Relaxed structures from a DFT study of interstitial H near the interface of pseudomorphic Al0.5Ga0.5N on GaN(0001)

They can include metastable forms and reference structures, such as a clean host or a free molecule. Learned potentials proposed many of the starting structures, and made any amorphous part.

A periodic cell (Al40Ga120HN160, charge -1), relaxed in r2SCAN:
321
Lattice="12.7344 0 0 0 11.0283 0 0 0 25.6158" pbc="T T T"
N 0.001 1.841 0.705
N 3.179 1.838 0.66
N 6.361 1.84 0.731
N 9.551 1.839 0.685
N 1.588 4.594 0.658
N 4.792 4.608 0.699
N 7.955 4.6 0.678
N 11.125 4.608 0.7
N 3.18 7.346 0.727
N 12.733 7.344 0.681
N 6.364 7.361 0.68
N 9.549 7.363 0.726
N 1.591 10.089 0.702
N 4.767 10.115 0.685
N 7.958 10.118 0.73
N 11.143 10.115 0.685
Ga 1.595 0.906 1.325
Ga 3.189 3.682 1.311
Ga 9.543 3.677 1.34
Ga 12.725 3.688 1.323
Ga 7.951 6.437 1.341
Ga 6.356 9.198 1.346
Ga 12.729 9.181 1.343
Ga 4.75 0.927 1.365
Ga 7.962 0.93 1.36
Ga 11.151 0.927 1.365
Ga 6.37 3.684 1.352
Ga 1.584 6.411 1.363
Ga 4.78 6.438 1.352
Ga 11.143 6.438 1.352
Ga 3.184 9.187 1.355
Ga 9.557 9.204 1.358
N 1.591 0.832 3.236
N 3.253 3.718 3.226
N 12.66 3.72 3.235
N 4.736 0.94 3.318
N 7.958 0.932 3.312
N 11.173 0.94 3.317
N 6.381 3.681 3.303
N 9.531 3.679 3.296
N 1.587 6.387 3.317
N 4.789 6.448 3.303
N 7.954 6.443 3.3
N 11.127 6.448 3.304
N 3.189 9.166 3.307
N 6.361 9.206 3.303
N 9.552 9.208 3.31
N 12.723 9.164 3.299
Ga 6.343 1.84 3.933
Ga 9.569 1.841 3.937
Ga 4.789 4.606 3.919
Ga 7.957 4.6 3.937
Ga 11.121 4.606 3.92
Ga 0.007 7.327 3.938
Ga 3.171 7.326 3.935
Ga 6.365 7.369 3.937
Ga 9.547 7.368 3.934
Ga 1.588 10.082 3.919
Ga 4.758 10.13 3.937
Ga 7.955 10.123 3.936
Ga 11.156 10.129 3.937
Ga 0.104 1.899 3.967
Ga 3.074 1.901 3.97
Ga 1.59 4.471 3.97
H 1.59 2.758 4.603
N 6.371 1.84 5.897
N 9.541 1.84 5.899
N 4.77 4.596 5.889
N 7.956 4.597 5.898
N 11.141 4.596 5.889
N 3.184 7.363 5.899
N 6.366 7.352 5.897
N 9.546 7.351 5.895
N 12.727 7.363 5.901
N 1.589 10.114 5.889
N 4.781 10.106 5.899
N 7.956 10.11 5.898
N 11.132 10.106 5.899
N 3.222 1.816 5.954
N 12.69 1.816 5.952
N 1.589 4.646 5.954
Ga 1.589 0.932 6.526
Ga 4.792 0.911 6.542
Ga 7.955 0.923 6.524
Ga 11.12 0.911 6.542
Ga 0.006 3.672 6.527
Ga 3.171 3.672 6.527
Ga 6.359 3.677 6.522
Ga 9.552 3.677 6.522
Ga 4.768 6.432 6.522
Ga 7.956 6.433 6.524
Ga 11.143 6.432 6.522
Ga 1.589 6.459 6.542
Ga 3.182 9.2 6.521
Ga 6.365 9.188 6.525
Ga 9.546 9.188 6.524
Ga 12.73 9.2 6.522
N 1.588 0.919 8.498
N 4.784 0.915 8.506
N 7.955 0.92 8.491
N 11.128 0.915 8.506
N 3.182 3.68 8.496
N 6.363 3.677 8.489
N 9.547 3.678 8.486
N 12.728 3.679 8.498
N 1.588 6.449 8.506
N 4.772 6.435 8.489
N 7.956 6.433 8.486
N 11.139 6.435 8.489
N 3.182 9.195 8.49
N 6.366 9.189 8.488
N 9.545 9.189 8.49
N 12.729 9.196 8.487
Ga 3.185 1.839 9.11
Ga 6.366 1.84 9.123
Ga 9.545 1.841 9.12
Ga 12.727 1.838 9.113
Ga 1.589 4.602 9.11
Ga 4.77 4.596 9.117
Ga 7.957 4.596 9.112
Ga 11.139 4.596 9.117
Ga 3.182 7.359 9.121
Ga 6.365 7.353 9.113
Ga 9.546 7.351 9.116
Ga 12.729 7.36 9.119
Ga 1.587 10.112 9.117
Ga 4.776 10.109 9.12
Ga 7.954 10.11 9.117
Ga 11.138 10.109 9.12
N 3.183 1.84 11.076
N 6.364 1.84 11.086
N 9.547 1.843 11.08
N 12.727 1.838 11.081
N 1.59 4.599 11.076
N 4.771 4.596 11.082
N 7.958 4.598 11.074
N 11.135 4.596 11.082
N 3.18 7.354 11.085
N 6.367 7.355 11.074
N 9.544 7.352 11.08
N 12.73 7.357 11.079
N 1.586 10.108 11.083
N 4.775 10.11 11.08
N 7.953 10.11 11.081
N 11.14 10.11 11.08
Ga 1.59 0.922 11.7
Ga 4.77 0.92 11.712
Ga 7.957 0.921 11.706
Ga 11.137 0.92 11.712
Ga 3.178 3.677 11.71
Ga 6.365 3.68 11.704
Ga 9.545 3.678 11.714
Ga 12.732 3.679 11.7
Ga 1.586 6.434 11.711
Ga 4.774 6.436 11.704
Ga 7.953 6.433 11.712
Ga 11.139 6.436 11.704
Ga 3.181 9.193 11.706
Ga 6.363 9.19 11.714
Ga 9.548 9.192 11.704
Ga 12.729 9.191 11.716
N 1.62 0.94 13.658
N 4.742 0.903 13.683
N 7.987 0.939 13.661
N 11.108 0.903 13.683
N 0.028 3.697 13.658
N 3.15 3.66 13.682
N 6.396 3.697 13.66
N 9.516 3.661 13.684
N 1.557 6.418 13.682
N 7.925 6.417 13.682
N 4.804 6.454 13.66
N 11.17 6.454 13.66
N 3.212 9.211 13.661
N 6.333 9.173 13.684
N 9.579 9.21 13.66
N 12.7 9.175 13.685
Al 3.181 1.84 14.259
Ga 6.365 1.841 14.273
Al 9.548 1.84 14.261
Ga 12.732 1.841 14.271
Al 1.589 4.597 14.259
Ga 4.773 4.598 14.272
Al 7.956 4.598 14.262
Ga 11.141 4.598 14.272
Ga 3.182 7.355 14.272
Al 6.365 7.354 14.261
Ga 9.549 7.355 14.273
Al 12.732 7.354 14.261
Ga 1.59 10.113 14.273
Al 4.773 10.112 14.261
Ga 7.957 10.111 14.274
Al 11.139 10.112 14.261
N 3.148 1.821 16.156
N 9.515 1.821 16.157
N 0.027 1.857 16.231
N 6.394 1.858 16.232
N 1.556 4.578 16.155
N 4.802 4.614 16.232
N 7.923 4.579 16.157
N 11.169 4.614 16.232
N 6.332 7.335 16.157
N 12.698 7.335 16.156
N 3.211 7.371 16.232
N 9.577 7.372 16.232
N 1.619 10.129 16.232
N 4.74 10.092 16.157
N 7.986 10.128 16.233
N 11.106 10.092 16.157
Al 1.593 0.924 16.795
Ga 4.765 0.917 16.8
Al 7.96 0.924 16.796
Ga 11.132 0.917 16.8
Al 0.001 3.681 16.795
Ga 3.173 3.674 16.799
Al 6.369 3.681 16.796
Ga 9.54 3.674 16.801
Ga 1.581 6.431 16.799
Al 4.777 6.438 16.796
Ga 7.948 6.431 16.802
Al 11.144 6.438 16.796
Al 3.185 9.195 16.795
Ga 6.357 9.188 16.802
Al 9.552 9.195 16.797
Ga 12.723 9.188 16.8
N 1.624 0.941 18.688
N 7.991 0.941 18.688
N 0.032 3.699 18.687
N 6.4 3.699 18.688
N 4.809 6.456 18.688
N 11.174 6.456 18.688
N 3.216 9.213 18.688
N 9.582 9.213 18.689
N 4.741 0.902 18.758
N 11.107 0.902 18.758
N 3.149 3.66 18.757
N 9.515 3.659 18.758
N 1.557 6.417 18.756
N 7.924 6.417 18.759
N 6.333 9.174 18.759
N 12.699 9.174 18.758
Ga 0.004 1.844 19.33
Al 3.177 1.837 19.328
Ga 6.373 1.844 19.331
Al 9.543 1.837 19.33
Al 1.584 4.595 19.327
Ga 4.781 4.602 19.33
Al 7.952 4.595 19.329
Ga 11.147 4.602 19.33
Ga 3.188 7.359 19.329
Al 6.36 7.353 19.331
Ga 9.555 7.36 19.332
Al 12.727 7.352 19.328
Ga 1.597 10.115 19.331
Al 4.768 10.109 19.329
Ga 7.964 10.116 19.334
Al 11.135 10.109 19.33
N 3.146 1.819 21.216
N 9.511 1.819 21.218
N 1.553 4.577 21.215
N 7.921 4.578 21.218
N 6.33 7.336 21.22
N 12.695 7.333 21.215
N 4.738 10.09 21.218
N 11.103 10.09 21.218
N 0.028 1.858 21.286
N 6.397 1.858 21.288
N 4.806 4.617 21.288
N 11.169 4.616 21.288
N 3.213 7.372 21.285
N 9.578 7.375 21.29
N 1.62 10.127 21.288
N 7.987 10.131 21.292
Al 1.594 0.923 21.86
Ga 4.765 0.915 21.863
Al 7.961 0.925 21.868
Ga 11.129 0.915 21.863
Al 0.001 3.681 21.859
Ga 3.172 3.673 21.859
Al 6.371 3.68 21.862
Ga 9.537 3.672 21.862
Ga 1.58 6.431 21.86
Al 4.778 6.44 21.862
Ga 7.947 6.431 21.865
Al 11.144 6.44 21.862
Al 3.187 9.194 21.863
Ga 6.355 9.189 21.867
Al 9.553 9.197 21.868
Ga 12.72 9.185 21.863
N 1.625 0.938 23.747
N 0.031 3.7 23.746
N 4.74 0.9 23.814
N 7.992 0.944 23.76
N 11.103 0.9 23.814
N 3.149 3.659 23.809
N 6.405 3.696 23.751
N 9.51 3.656 23.814
N 1.555 6.417 23.811
N 7.922 6.417 23.82
N 4.81 6.462 23.75
N 11.175 6.461 23.751
N 3.222 9.21 23.752
N 6.33 9.176 23.822
N 9.584 9.216 23.759
N 12.693 9.169 23.815
Ga 0.002 1.842 24.384
Al 3.179 1.837 24.391
Ga 6.367 1.843 24.4
Al 9.547 1.838 24.405
Al 1.586 4.597 24.39
Ga 4.784 4.604 24.38
Al 7.953 4.596 24.4
Ga 11.14 4.604 24.38
Al 12.73 7.35 24.403
Ga 3.185 7.354 24.397
Al 6.361 7.356 24.402
Ga 9.554 7.36 24.395
Ga 1.595 10.106 24.382
Al 4.768 10.112 24.406
Ga 7.962 10.117 24.399
Al 11.138 10.112 24.406

A periodic cell (Al40Ga120HN160, charge -1), relaxed in r2SCAN:
321
Lattice="12.7344 0 0 0 11.0283 0 0 0 25.6158" pbc="T T T"
N 0.003 1.84 0.707
N 3.18 1.839 0.687
N 6.377 1.841 0.734
N 9.552 1.838 0.661
N 1.61 4.606 0.657
N 4.78 4.603 0.726
N 7.942 4.606 0.656
N 11.147 4.595 0.705
N 9.558 7.345 0.729
N 12.733 7.344 0.683
N 3.189 7.363 0.728
N 6.367 7.361 0.682
N 1.591 10.117 0.733
N 4.776 10.116 0.686
N 7.968 10.117 0.734
N 11.143 10.086 0.658
Ga 11.139 0.899 1.314
Ga 0.021 3.688 1.325
Ga 3.18 3.678 1.342
Ga 9.534 3.682 1.313
Ga 1.591 6.432 1.342
Ga 7.954 6.431 1.342
Ga 6.367 9.198 1.348
Ga 12.729 9.18 1.345
Ga 1.583 0.933 1.378
Ga 4.772 0.924 1.35
Ga 7.984 0.933 1.379
Ga 6.375 3.684 1.354
Ga 4.783 6.443 1.356
Ga 11.151 6.417 1.377
Ga 3.189 9.204 1.36
Ga 9.561 9.187 1.357
N 11.143 0.83 3.229
N 0.078 3.72 3.236
N 9.477 3.718 3.228
N 1.561 0.941 3.326
N 4.776 0.929 3.306
N 7.999 0.942 3.328
N 3.199 3.679 3.298
N 6.356 3.681 3.306
N 1.607 6.446 3.298
N 4.779 6.445 3.309
N 7.945 6.446 3.298
N 11.146 6.39 3.326
N 0.007 9.164 3.301
N 3.186 9.208 3.312
N 6.369 9.206 3.304
N 9.548 9.166 3.309
Ga 3.167 1.841 3.939
Ga 6.389 1.84 3.936
Ga 1.613 4.607 3.925
Ga 4.777 4.599 3.936
Ga 7.945 4.606 3.924
Ga 9.561 7.326 3.936
Ga 12.729 7.327 3.94
Ga 3.185 7.368 3.936
Ga 6.37 7.369 3.939
Ga 1.578 10.128 3.935
Ga 4.779 10.124 3.941
Ga 7.976 10.129 3.936
Ga 11.146 10.083 3.924
Ga 9.662 1.901 3.971
Ga 12.63 1.898 3.967
Ga 11.144 4.471 3.967
H 11.143 2.757 4.6
N 3.192 1.84 5.901
N 6.362 1.84 5.899
N 1.592 4.596 5.893
N 4.777 4.596 5.898
N 7.963 4.596 5.893
N 0.006 7.363 5.903
N 3.187 7.351 5.897
N 6.368 7.351 5.899
N 9.549 7.362 5.901
N 1.601 10.106 5.899
N 4.777 10.111 5.902
N 7.953 10.105 5.9
N 11.145 10.115 5.893
N 0.043 1.816 5.953
N 9.511 1.816 5.956
N 11.144 4.645 5.953
Ga 1.612 0.91 6.543
Ga 4.777 0.923 6.526
Ga 7.941 0.91 6.544
Ga 11.144 0.932 6.528
Ga 3.182 3.677 6.524
Ga 6.373 3.677 6.524
Ga 9.562 3.672 6.529
Ga 12.726 3.672 6.528
Ga 1.59 6.433 6.524
Ga 4.777 6.432 6.525
Ga 7.965 6.432 6.524
Ga 11.144 6.458 6.544
Ga 0.003 9.2 6.523
Ga 3.186 9.188 6.527
Ga 6.369 9.188 6.527
Ga 9.551 9.199 6.523
N 1.605 0.915 8.51
N 4.777 0.92 8.49
N 7.948 0.914 8.511
N 11.144 0.919 8.498
N 0.004 3.679 8.5
N 3.185 3.678 8.488
N 6.368 3.677 8.491
N 9.55 3.68 8.498
N 1.594 6.436 8.489
N 4.777 6.433 8.49
N 7.96 6.435 8.488
N 11.144 6.449 8.51
N 0.004 9.196 8.489
N 3.187 9.189 8.492
N 6.367 9.189 8.49
N 9.55 9.195 8.492
Ga 0.004 1.838 9.115
Ga 3.19 1.841 9.122
Ga 6.364 1.84 9.125
Ga 9.55 1.839 9.112
Ga 1.594 4.597 9.117
Ga 4.776 4.595 9.117
Ga 7.962 4.597 9.117
Ga 11.143 4.601 9.114
Ga 0.005 7.36 9.12
Ga 3.185 7.351 9.118
Ga 6.37 7.352 9.115
Ga 9.549 7.358 9.123
Ga 1.595 10.108 9.124
Ga 4.778 10.111 9.116
Ga 7.957 10.107 9.124
Ga 11.145 10.113 9.117
N 0 1.838 11.083
N 3.19 1.843 11.082
N 6.364 1.84 11.088
N 9.553 1.841 11.078
N 1.597 4.599 11.078
N 4.775 4.596 11.081
N 7.961 4.599 11.079
N 11.142 4.597 11.083
N 0.007 7.357 11.081
N 3.184 7.352 11.082
N 6.37 7.355 11.076
N 9.547 7.354 11.087
N 1.592 10.107 11.088
N 4.779 10.112 11.077
N 7.957 10.107 11.088
N 11.146 10.111 11.079
Ga 1.595 0.922 11.704
Ga 4.775 0.919 11.718
Ga 7.962 0.922 11.704
Ga 11.142 0.92 11.712
Ga 0.003 3.679 11.701
Ga 3.184 3.678 11.716
Ga 6.37 3.68 11.706
Ga 9.551 3.677 11.712
Ga 1.593 6.434 11.716
Ga 4.779 6.435 11.704
Ga 7.958 6.434 11.716
Ga 11.146 6.436 11.702
Ga 0 9.191 11.718
Ga 3.188 9.192 11.706
Ga 6.366 9.19 11.716
Ga 9.554 9.193 11.707
N 1.626 0.94 13.661
N 4.746 0.902 13.687
N 7.992 0.94 13.661
N 11.114 0.903 13.684
N 0.034 3.697 13.66
N 3.155 3.661 13.686
N 6.4 3.697 13.662
N 9.521 3.661 13.684
N 1.563 6.418 13.686
N 7.929 6.417 13.686
N 4.809 6.454 13.66
N 11.176 6.454 13.66
N 3.218 9.21 13.662
N 6.337 9.174 13.686
N 9.585 9.211 13.663
N 12.705 9.175 13.687
Ga 0.003 1.841 14.273
Al 3.186 1.84 14.263
Ga 6.371 1.841 14.275
Al 9.553 1.841 14.261
Al 1.594 4.597 14.262
Ga 4.779 4.598 14.275
Al 7.962 4.597 14.262
Ga 11.146 4.598 14.272
Al 0.002 7.354 14.262
Ga 3.187 7.355 14.275
Al 6.369 7.354 14.264
Ga 9.554 7.355 14.274
Ga 1.596 10.113 14.274
Al 4.778 10.111 14.264
Ga 7.962 10.112 14.274
Al 11.145 10.112 14.263
N 3.153 1.821 16.159
N 9.52 1.821 16.158
N 0.032 1.858 16.233
N 6.399 1.858 16.234
N 1.561 4.578 16.158
N 4.807 4.615 16.235
N 7.928 4.578 16.158
N 11.175 4.614 16.233
N 6.336 7.335 16.159
N 12.704 7.335 16.158
N 3.216 7.372 16.234
N 9.582 7.372 16.234
N 1.625 10.129 16.234
N 4.745 10.092 16.159
N 7.99 10.129 16.234
N 11.112 10.093 16.159
Al 1.599 0.924 16.798
Ga 4.77 0.917 16.803
Al 7.966 0.924 16.797
Ga 11.137 0.917 16.802
Al 0.007 3.681 16.797
Ga 3.178 3.674 16.803
Al 6.374 3.681 16.798
Ga 9.545 3.674 16.802
Ga 1.587 6.431 16.802
Al 4.782 6.438 16.799
Ga 7.953 6.431 16.802
Al 11.149 6.438 16.797
Al 3.191 9.195 16.799
Ga 6.361 9.188 16.804
Al 9.557 9.195 16.797
Ga 12.729 9.188 16.802
N 1.63 0.942 18.69
N 7.996 0.942 18.69
N 0.038 3.699 18.689
N 6.404 3.699 18.69
N 4.813 6.457 18.691
N 11.18 6.456 18.688
N 3.222 9.213 18.691
N 9.588 9.213 18.689
N 4.746 0.902 18.76
N 11.113 0.903 18.76
N 3.154 3.66 18.76
N 9.521 3.66 18.759
N 1.563 6.417 18.76
N 7.928 6.417 18.76
N 6.337 9.174 18.761
N 12.705 9.174 18.759
Ga 0.011 1.845 19.332
Al 3.182 1.837 19.331
Ga 6.377 1.845 19.333
Al 9.548 1.837 19.33
Al 1.591 4.595 19.331
Ga 4.785 4.603 19.333
Al 7.956 4.595 19.331
Ga 11.153 4.602 19.331
Ga 3.194 7.36 19.334
Al 6.365 7.353 19.333
Ga 9.561 7.359 19.331
Al 12.732 7.352 19.33
Ga 1.602 10.116 19.333
Al 4.773 10.109 19.334
Ga 7.969 10.116 19.333
Al 11.14 10.108 19.331
N 3.152 1.819 21.22
N 9.517 1.819 21.218
N 1.561 4.578 21.219
N 7.924 4.578 21.219
N 6.333 7.336 21.222
N 12.702 7.334 21.217
N 4.742 10.092 21.224
N 11.11 10.088 21.22
N 0.035 1.858 21.288
N 6.4 1.858 21.29
N 4.809 4.617 21.29
N 11.177 4.616 21.287
N 3.218 7.375 21.292
N 9.584 7.372 21.287
N 1.627 10.13 21.29
N 7.992 10.129 21.29
Al 1.6 0.923 21.865
Ga 4.769 0.917 21.87
Al 7.965 0.923 21.865
Ga 11.136 0.915 21.861
Al 0.008 3.682 21.861
Ga 3.179 3.672 21.864
Al 6.373 3.68 21.864
Ga 9.543 3.673 21.861
Ga 1.585 6.433 21.864
Al 4.783 6.439 21.868
Ga 7.952 6.433 21.864
Al 11.15 6.439 21.863
Al 3.191 9.197 21.87
Ga 6.361 9.189 21.87
Al 9.556 9.194 21.865
Ga 12.73 9.186 21.865
N 0.042 3.701 23.748
N 1.633 0.941 23.753
N 4.744 0.903 23.825
N 7.995 0.941 23.753
N 11.111 0.897 23.812
N 3.155 3.656 23.816
N 6.402 3.697 23.753
N 9.516 3.66 23.811
N 1.561 6.42 23.815
N 7.926 6.42 23.815
N 4.814 6.458 23.759
N 11.181 6.459 23.75
N 3.222 9.217 23.761
N 6.335 9.176 23.824
N 9.585 9.21 23.753
N 12.707 9.169 23.817
Ga 0.009 1.842 24.386
Al 3.181 1.838 24.408
Ga 6.378 1.843 24.402
Al 9.549 1.837 24.393
Al 1.597 4.599 24.39
Ga 4.784 4.601 24.395
Al 7.953 4.599 24.389
Ga 11.151 4.602 24.385
Al 12.732 7.35 24.405
Ga 3.191 7.361 24.397
Al 6.367 7.356 24.404
Ga 9.561 7.355 24.399
Ga 1.598 10.117 24.402
Al 4.775 10.113 24.407
Ga 7.969 10.117 24.402
Al 11.142 10.101 24.391

A periodic cell (Al40Ga120HN160, net moment 1 μB), relaxed in r2SCAN:
321
Lattice="12.7344 0 0 0 11.0283 0 0 0 25.6158" pbc="T T T"
N 9.543 1.807 0.649
N 1.617 4.606 0.649
N 7.93 4.605 0.649
N 0.022 7.37 0.649
N 0.008 1.81 0.694
N 3.183 1.839 0.671
N 6.368 1.841 0.717
N 4.777 4.6 0.715
N 3.189 7.355 0.717
N 6.362 7.353 0.67
N 9.53 7.372 0.694
N 1.601 10.11 0.715
N 4.774 10.11 0.672
N 7.954 10.11 0.715
N 11.141 10.105 0.669
N 11.144 4.596 0.796
Ga 9.468 3.628 1.242
Ga 1.61 0.913 1.345
Ga 4.77 0.915 1.333
Ga 7.952 0.912 1.345
Ga 11.137 0.909 1.327
Ga 0.084 3.635 1.257
Ga 3.192 3.672 1.333
Ga 6.359 3.678 1.345
Ga 1.596 6.436 1.328
Ga 4.781 6.438 1.345
Ga 7.945 6.436 1.327
Ga 11.148 6.527 1.257
Ga 0.003 9.201 1.332
Ga 3.194 9.193 1.345
Ga 6.357 9.186 1.333
Ga 9.548 9.207 1.344
N 0.039 3.656 3.241
N 9.508 3.651 3.231
Ga 11.139 4.593 3.23
N 11.144 6.478 3.241
N 1.593 0.921 3.298
N 4.774 0.919 3.291
N 7.962 0.92 3.298
N 11.141 0.921 3.286
N 3.18 3.677 3.291
N 6.37 3.679 3.298
N 1.587 6.431 3.287
N 4.777 6.434 3.298
N 7.96 6.431 3.286
N -0.001 9.189 3.29
N 3.186 9.191 3.298
N 6.365 9.188 3.29
N 9.553 9.191 3.297
Ga 3.186 1.839 3.937
Ga 6.365 1.838 3.934
Ga 9.553 1.829 3.938
Ga 12.732 1.829 3.935
Ga 1.599 4.602 3.938
Ga 4.774 4.596 3.934
Ga 7.953 4.602 3.938
Ga 0.01 7.356 3.938
Ga 3.185 7.353 3.933
Ga 6.366 7.354 3.937
Ga 9.541 7.355 3.935
Ga 1.594 10.109 3.933
Ga 4.777 10.11 3.937
Ga 7.955 10.108 3.933
Ga 11.144 10.108 3.937
H 11.156 4.603 5.145
N 0 1.843 5.89
N 3.184 1.839 5.892
N 6.367 1.839 5.89
N 9.551 1.843 5.892
N 1.588 4.594 5.892
N 4.775 4.597 5.889
N 7.964 4.594 5.891
N 3.18 7.35 5.89
N 6.37 7.35 5.891
N 9.555 7.352 5.89
N 12.73 7.352 5.892
N 1.593 10.109 5.889
N 4.776 10.108 5.891
N 7.957 10.109 5.889
N 11.143 10.114 5.892
N 11.144 4.597 6.156
Ga 1.597 0.914 6.532
Ga 4.776 0.918 6.531
Ga 7.953 0.914 6.532
Ga 11.143 0.921 6.538
Ga 3.191 3.676 6.532
Ga 6.36 3.676 6.532
Ga 1.592 6.434 6.538
Ga 4.775 6.434 6.532
Ga 7.959 6.434 6.538
Ga 0.003 9.198 6.533
Ga 3.185 9.189 6.531
Ga 6.366 9.189 6.531
Ga 9.547 9.198 6.533
Ga 0.057 3.643 6.599
Ga 9.496 3.645 6.595
Ga 11.142 6.5 6.599
N 1.592 0.919 8.489
N 4.776 0.92 8.486
N 7.959 0.919 8.489
N 11.143 0.921 8.492
N 0.011 3.67 8.532
N 3.184 3.678 8.487
N 6.367 3.677 8.489
N 9.541 3.67 8.527
N 1.59 6.433 8.492
N 4.776 6.433 8.488
N 7.962 6.433 8.491
N 11.143 6.447 8.533
N 0.002 9.191 8.488
N 3.184 9.19 8.488
N 6.368 9.19 8.486
N 9.55 9.191 8.49
Ga 0.002 1.826 9.147
Ga 3.186 1.839 9.124
Ga 6.366 1.838 9.127
Ga 9.55 1.829 9.144
Ga 1.604 4.6 9.145
Ga 4.775 4.595 9.127
Ga 7.95 4.599 9.143
Ga 11.142 4.595 9.147
Ga 0.01 7.361 9.145
Ga 3.185 7.353 9.127
Ga 6.367 7.354 9.124
Ga 9.541 7.36 9.147
Ga 1.593 10.109 9.127
Ga 4.777 10.11 9.122
Ga 7.956 10.109 9.127
Ga 11.144 10.109 9.127
N 3.185 1.84 11.08
N 6.364 1.838 11.085
N 9.552 1.836 11.093
N 12.731 1.833 11.099
N 1.597 4.599 11.093
N 4.772 4.594 11.086
N 7.958 4.599 11.092
N 11.14 4.594 11.099
N 0.005 7.356 11.094
N 3.181 7.351 11.085
N 6.368 7.354 11.08
N 9.544 7.353 11.099
N 1.589 10.108 11.086
N 4.777 10.111 11.078
N 7.955 10.108 11.086
N 11.144 10.11 11.082
Ga 1.596 0.918 11.717
Ga 4.773 0.918 11.722
Ga 7.957 0.919 11.717
Ga 11.14 0.915 11.733
Ga 0.003 3.676 11.72
Ga 3.184 3.674 11.728
Ga 6.365 3.676 11.717
Ga 9.547 3.674 11.73
Ga 1.593 6.434 11.732
Ga 4.776 6.434 11.713
Ga 7.953 6.434 11.732
Ga 11.143 6.437 11.72
Ga 3.185 9.191 11.712
Ga 6.364 9.189 11.722
Ga 9.55 9.194 11.718
Ga 12.733 9.193 11.729
N 1.625 0.938 13.67
N 4.744 0.901 13.69
N 7.99 0.938 13.67
N 11.111 0.901 13.697
N 0.033 3.695 13.672
N 3.153 3.658 13.694
N 6.398 3.694 13.67
N 9.519 3.658 13.696
N 1.562 6.416 13.697
N 7.927 6.416 13.696
N 4.808 6.452 13.667
N 11.175 6.453 13.672
N 3.216 9.209 13.666
N 6.336 9.172 13.69
N 9.583 9.21 13.671
N 12.703 9.174 13.695
Ga 0.002 1.839 14.283
Al 3.185 1.838 14.27
Ga 6.368 1.839 14.282
Al 9.55 1.838 14.272
Al 1.593 4.596 14.272
Ga 4.777 4.597 14.282
Al 7.959 4.595 14.272
Ga 11.144 4.596 14.284
Al 0.001 7.353 14.272
Ga 3.186 7.354 14.282
Al 6.367 7.353 14.27
Ga 9.552 7.354 14.283
Ga 1.595 10.11 14.282
Al 4.776 10.11 14.267
Ga 7.959 10.11 14.282
Al 11.143 10.11 14.274
N 3.151 1.819 16.166
N 9.518 1.82 16.167
N 0.03 1.856 16.243
N 6.397 1.856 16.241
N 1.559 4.577 16.167
N 4.805 4.613 16.241
N 7.926 4.577 16.167
N 11.172 4.613 16.243
N 6.334 7.334 16.165
N 12.701 7.333 16.168
N 3.213 7.37 16.241
N 9.581 7.37 16.243
N 1.622 10.127 16.241
N 4.742 10.091 16.163
N 7.988 10.127 16.241
N 11.11 10.091 16.169
Al 1.596 0.922 16.801
Ga 4.768 0.914 16.803
Al 7.963 0.922 16.801
Ga 11.135 0.916 16.806
Al 0.004 3.679 16.802
Ga 3.176 3.672 16.805
Al 6.372 3.679 16.801
Ga 9.543 3.672 16.806
Ga 1.584 6.429 16.806
Al 4.78 6.436 16.8
Ga 7.951 6.429 16.806
Al 11.147 6.436 16.803
Al 3.189 9.194 16.799
Ga 6.359 9.187 16.803
Al 9.554 9.193 16.801
Ga 12.727 9.186 16.805
N 1.627 0.94 18.695
N 7.995 0.94 18.695
N 0.035 3.697 18.698
N 6.403 3.697 18.695
N 4.811 6.454 18.693
N 11.178 6.453 18.698
N 3.22 9.211 18.693
N 9.585 9.21 18.695
N 4.743 0.9 18.762
N 11.111 0.902 18.767
N 3.151 3.658 18.765
N 9.52 3.659 18.768
N 1.56 6.415 18.767
N 7.927 6.415 18.767
N 6.335 9.172 18.763
N 12.703 9.171 18.765
Ga 0.009 1.844 19.33
Al 3.18 1.836 19.326
Ga 6.374 1.842 19.327
Al 9.546 1.837 19.33
Al 1.587 4.592 19.331
Ga 4.783 4.601 19.327
Al 7.955 4.592 19.33
Ga 11.15 4.6 19.332
Al 12.73 7.35 19.331
Ga 3.192 7.358 19.327
Al 6.362 7.351 19.326
Ga 9.559 7.357 19.33
Ga 1.601 10.114 19.327
Al 4.771 10.107 19.328
Ga 7.965 10.114 19.327
Al 11.138 10.107 19.325
N 3.15 1.817 21.218
N 9.514 1.82 21.224
N 1.555 4.573 21.225
N 7.925 4.573 21.224
N 6.33 7.333 21.218
N 12.697 7.332 21.225
N 4.74 10.089 21.22
N 11.107 10.089 21.216
N 0.033 1.858 21.295
N 6.397 1.856 21.288
N 4.807 4.615 21.288
N 11.174 4.614 21.299
N 3.217 7.372 21.288
N 9.584 7.37 21.295
N 1.625 10.127 21.288
N 7.989 10.127 21.288
Ga 11.134 0.912 21.847
Ga 1.587 6.431 21.848
Ga 7.946 6.431 21.848
Ga 12.727 9.19 21.85
Al 1.601 0.921 21.852
Ga 4.767 0.913 21.856
Al 7.959 0.921 21.852
Al 0.004 3.68 21.862
Ga 3.179 3.669 21.85
Al 6.368 3.677 21.852
Ga 9.543 3.672 21.859
Al 4.78 6.437 21.855
Al 11.147 6.435 21.862
Al 3.19 9.194 21.856
Ga 6.357 9.186 21.855
Al 9.554 9.197 21.852
N 1.634 0.938 23.746
N 7.989 0.938 23.745
N 6.399 3.695 23.745
N 9.585 9.217 23.745
N 4.742 0.899 23.815
N 11.108 0.894 23.805
N 0.034 3.699 23.768
N 3.154 3.654 23.808
N 9.518 3.658 23.832
N 1.564 6.417 23.806
N 7.918 6.417 23.805
N 4.811 6.454 23.75
N 11.179 6.452 23.768
N 3.222 9.212 23.751
N 6.331 9.171 23.814
N 12.702 9.176 23.808
Ga 0.008 1.824 24.359
Al 3.184 1.837 24.387
Ga 6.37 1.841 24.38
Al 9.545 1.821 24.369
Al 1.604 4.601 24.369
Ga 4.78 4.599 24.379
Al 7.941 4.6 24.37
Ga 11.148 4.598 24.39
Al 0.011 7.36 24.369
Ga 3.193 7.358 24.381
Al 6.36 7.353 24.388
Ga 9.54 7.366 24.359
Ga 1.602 10.112 24.379
Al 4.773 10.109 24.39
Ga 7.959 10.113 24.379
Al 11.14 10.105 24.385
